Relaxed structures: Fm-3m YSe(100) on Fd-3m MgAl2O4(100)

2 cells of YSe(100) on 1 of MgAl2O4(100), with [010] along [011]; the film is strained by −0.7% and −0.7% in the plane and +0.4% along its normal. The learned potential PET-MAD placed the film on the substrate, for up to three pairs of terminations. DFT then relaxed up to 6 Å on each side of the interface, with the rest of the substrate held and the rest of the film rigid, and the same atoms of each slab alone.

The interface (18 Al, 9 Mg, 36 O, 10 Se and 10 Y atoms), relaxed in r2SCAN+rVV10:
83
Lattice="5.7005 0 0 0 5.7005 0 0 0 46.08" pbc="T T F"
O 1.285 3.203 6.664
O 4.088 4.568 7.213
Al 5.66 3.941 7.298
Mg 2.751 3.095 7.835
O 5.614 1.124 8.909
Al 4.183 5.614 8.947
O 2.785 1.272 9.015
O 0.094 4.374 9.039
Al 1.347 0.054 9.273
O 2.715 4.439 9.284
Mg 0.008 2.702 10.079
O 4.086 0.012 10.958
O 1.56 0.078 11.076
Al 2.87 1.448 11.101
Al 2.835 4.282 11.122
O 1.573 2.844 11.224
O 4.125 2.849 11.202
Mg 5.639 5.698 12.124
O 2.85 1.578 13.015
O 2.85 4.122 13.015
Al 1.425 2.85 13.124
Al 4.275 2.85 13.124
O 0 1.578 13.232
O 0 4.122 13.232
Mg 2.85 0 14.131
O 1.272 2.85 15.031
O 4.429 2.85 15.031
Al 0 1.425 15.139
Al 0 4.275 15.139
O 1.272 0 15.247
O 4.429 0 15.247
Mg 2.85 2.85 16.147
O 0 1.272 17.046
O 0 4.429 17.046
Al 1.425 0 17.154
Al 4.275 0 17.154
O 2.85 1.272 17.263
O 2.85 4.429 17.263
Mg 0 2.85 18.162
O 1.578 0 19.061
O 4.122 0 19.061
Al 2.85 1.425 19.17
Al 2.85 4.275 19.17
O 1.578 2.85 19.278
O 4.122 2.85 19.278
Mg 0.001 5.66 20.178
O 2.853 1.576 21.082
O 2.851 4.115 21.085
O 0.008 1.585 21.224
Al 4.267 2.849 21.19
Al 1.429 2.863 21.196
O 5.687 4.098 21.333
Mg 2.922 5.69 22.204
Al 0.014 1.356 23.036
O 1.25 2.781 23.119
O 4.423 2.777 23.175
O 4.524 0.038 23.252
Al 5.631 4.262 23.306
O 1.317 5.692 23.313
Mg 2.798 2.656 24.353
Al 1.842 5.253 25.051
O 0.202 4.423 25.185
O 2.071 1.244 25.593
Y 4.6 4.64 26.819
Y 1.836 1.856 27.607
Se 4.686 1.84 27.706
Se 1.76 4.713 27.973
Se 1.806 1.904 30.648
Se 4.646 4.749 30.639
Y 4.658 1.899 30.701
Y 1.796 4.755 30.779
Y 1.794 1.91 33.599
Se 4.644 1.91 33.599
Se 1.794 4.76 33.599
Y 4.644 4.76 33.599
Se 1.793 1.909 36.389
Se 4.643 4.76 36.389
Y 4.644 1.908 36.544
Y 1.793 4.758 36.544
Y 1.792 1.913 39.116
Y 4.642 4.763 39.116
Se 4.641 1.913 39.528
Se 1.791 4.763 39.528

The strained slab of Fm-3m YSe(100) alone (10 Se and 10 Y atoms), relaxed in r2SCAN+rVV10:
20
Lattice="5.7005 0 0 0 5.7005 0 0 0 25.6" pbc="T T F"
Se 4.572 2.309 6.771
Se 1.722 5.16 6.771
Y 1.722 2.31 7.272
Y 4.572 5.16 7.272
Y 4.573 2.305 9.763
Y 1.723 5.154 9.763
Se 1.723 2.304 10.027
Se 4.573 5.155 10.027
Y 1.724 2.3 12.81
Se 4.574 2.3 12.81
Se 1.724 5.151 12.81
Y 4.574 5.151 12.81
Se 1.723 2.3 15.601
Se 4.573 5.151 15.601
Y 4.574 2.299 15.756
Y 1.723 5.149 15.756
Y 1.722 2.304 18.328
Y 4.572 5.154 18.328
Se 4.571 2.303 18.739
Se 1.721 5.153 18.739
